Relaxed structures: P4/mbm Ta3B2(110) on C2/m NbSb2(001)

4 cells of Ta3B2(110) on 6 of NbSb2(001), with [1-1-2] along [110]; the film is strained by +2.4% and −4.0% in the plane and +0.5% along its normal. The learned potential PET-MAD placed the film on the substrate, for up to three pairs of terminations. DFT then relaxed up to 6 Å on each side of the interface, with the rest of the substrate held and the rest of the film rigid, and the same atoms of each slab alone.

The strained slab of P4/mbm Ta3B2(110) alone (48 B and 72 Ta atoms), relaxed in r2SCAN+rVV10:
120
Lattice="-3.6578 10.2621 0 -10.9735 0 0 0 0 26.88" pbc="T T F"
Ta -9.334 2.557 6.907
Ta -7.506 5.123 6.907
Ta -5.676 7.688 6.907
Ta -3.848 10.255 6.907
Ta -8.566 0.086 7.614
Ta -6.738 2.651 7.614
Ta -4.909 5.217 7.614
Ta -3.08 7.782 7.614
B -2.025 1.281 8.315
B -11.169 3.847 8.315
B -9.34 6.412 8.315
B -7.511 8.978 8.315
B -6.787 0.764 9.028
Ta -4.221 0.902 8.988
B -4.959 3.329 9.028
Ta -2.392 3.467 8.988
B -3.13 5.895 9.028
Ta -11.536 6.033 8.988
B -12.274 8.46 9.028
Ta -9.707 8.598 8.988
Ta -10.837 1.684 9.071
B -8.386 1.887 9.055
Ta -9.008 4.249 9.071
B -6.558 4.452 9.055
Ta -7.179 6.815 9.071
B -4.729 7.018 9.055
Ta -5.35 9.38 9.071
B -13.873 9.584 9.055
B -2.07 1.311 10.085
B -11.215 3.876 10.085
B -9.386 6.442 10.085
B -7.557 9.007 10.085
Ta -8.488 0.035 10.611
Ta -6.659 2.601 10.611
Ta -4.83 5.167 10.611
Ta -3.001 7.732 10.611
Ta -5.741 0.035 11.208
Ta -3.912 2.6 11.208
Ta -2.083 5.166 11.208
Ta -11.228 7.731 11.208
Ta -0.255 0.035 11.262
Ta -9.399 2.601 11.262
Ta -7.57 5.166 11.262
Ta -5.741 7.732 11.262
Ta -3.007 0.043 11.893
Ta -1.179 2.608 11.893
Ta -10.323 5.174 11.893
Ta -8.494 7.739 11.893
B -7.561 1.312 12.491
B -5.732 3.877 12.491
B -3.904 6.443 12.491
B -13.048 9.008 12.491
B -1.292 0.759 13.441
Ta -9.785 0.949 13.441
Ta -5.361 1.69 13.442
B -2.879 1.878 13.441
B -10.437 3.325 13.441
Ta -7.956 3.515 13.441
Ta -3.532 4.256 13.442
B -12.024 4.444 13.441
B -8.608 5.89 13.441
Ta -6.127 6.08 13.441
Ta -12.677 6.821 13.442
B -10.195 7.009 13.441
B -6.779 8.456 13.441
Ta -4.298 8.646 13.441
Ta -10.848 9.387 13.442
B -8.366 9.575 13.441
B -7.573 1.319 14.393
B -5.744 3.885 14.393
B -3.915 6.45 14.393
B -13.06 9.016 14.393
Ta -3.008 0.042 14.977
Ta -1.179 2.608 14.977
Ta -10.323 5.173 14.977
Ta -8.495 7.739 14.977
Ta -0.255 0.034 15.604
Ta -9.399 2.6 15.604
Ta -7.57 5.165 15.604
Ta -5.741 7.731 15.604
Ta -5.738 0.032 15.68
Ta -3.909 2.598 15.68
Ta -2.08 5.163 15.68
Ta -11.225 7.729 15.68
Ta -8.495 0.041 16.259
Ta -6.666 2.606 16.259
Ta -4.837 5.172 16.259
Ta -3.008 7.738 16.259
B -2.096 1.332 16.796
B -11.241 3.897 16.796
B -9.412 6.463 16.796
B -7.583 9.028 16.796
B -6.77 0.755 17.806
Ta -10.834 1.684 17.776
B -8.406 1.901 17.795
B -4.941 3.321 17.806
Ta -9.005 4.249 17.776
B -6.577 4.466 17.795
B -3.112 5.886 17.806
Ta -7.176 6.815 17.776
B -4.748 7.032 17.795
B -12.256 8.452 17.806
Ta -5.348 9.38 17.776
B -13.893 9.597 17.795
Ta -4.215 0.896 17.906
Ta -2.386 3.462 17.906
Ta -11.531 6.027 17.906
Ta -9.702 8.592 17.906
B -2.015 1.272 18.572
B -11.159 3.837 18.572
B -9.33 6.403 18.572
B -7.501 8.969 18.572
Ta -8.57 0.089 19.215
Ta -6.741 2.654 19.215
Ta -4.912 5.22 19.215
Ta -3.083 7.785 19.215
Ta -0.293 0.066 19.913
Ta -9.438 2.632 19.913
Ta -7.609 5.197 19.913
Ta -5.78 7.763 19.913
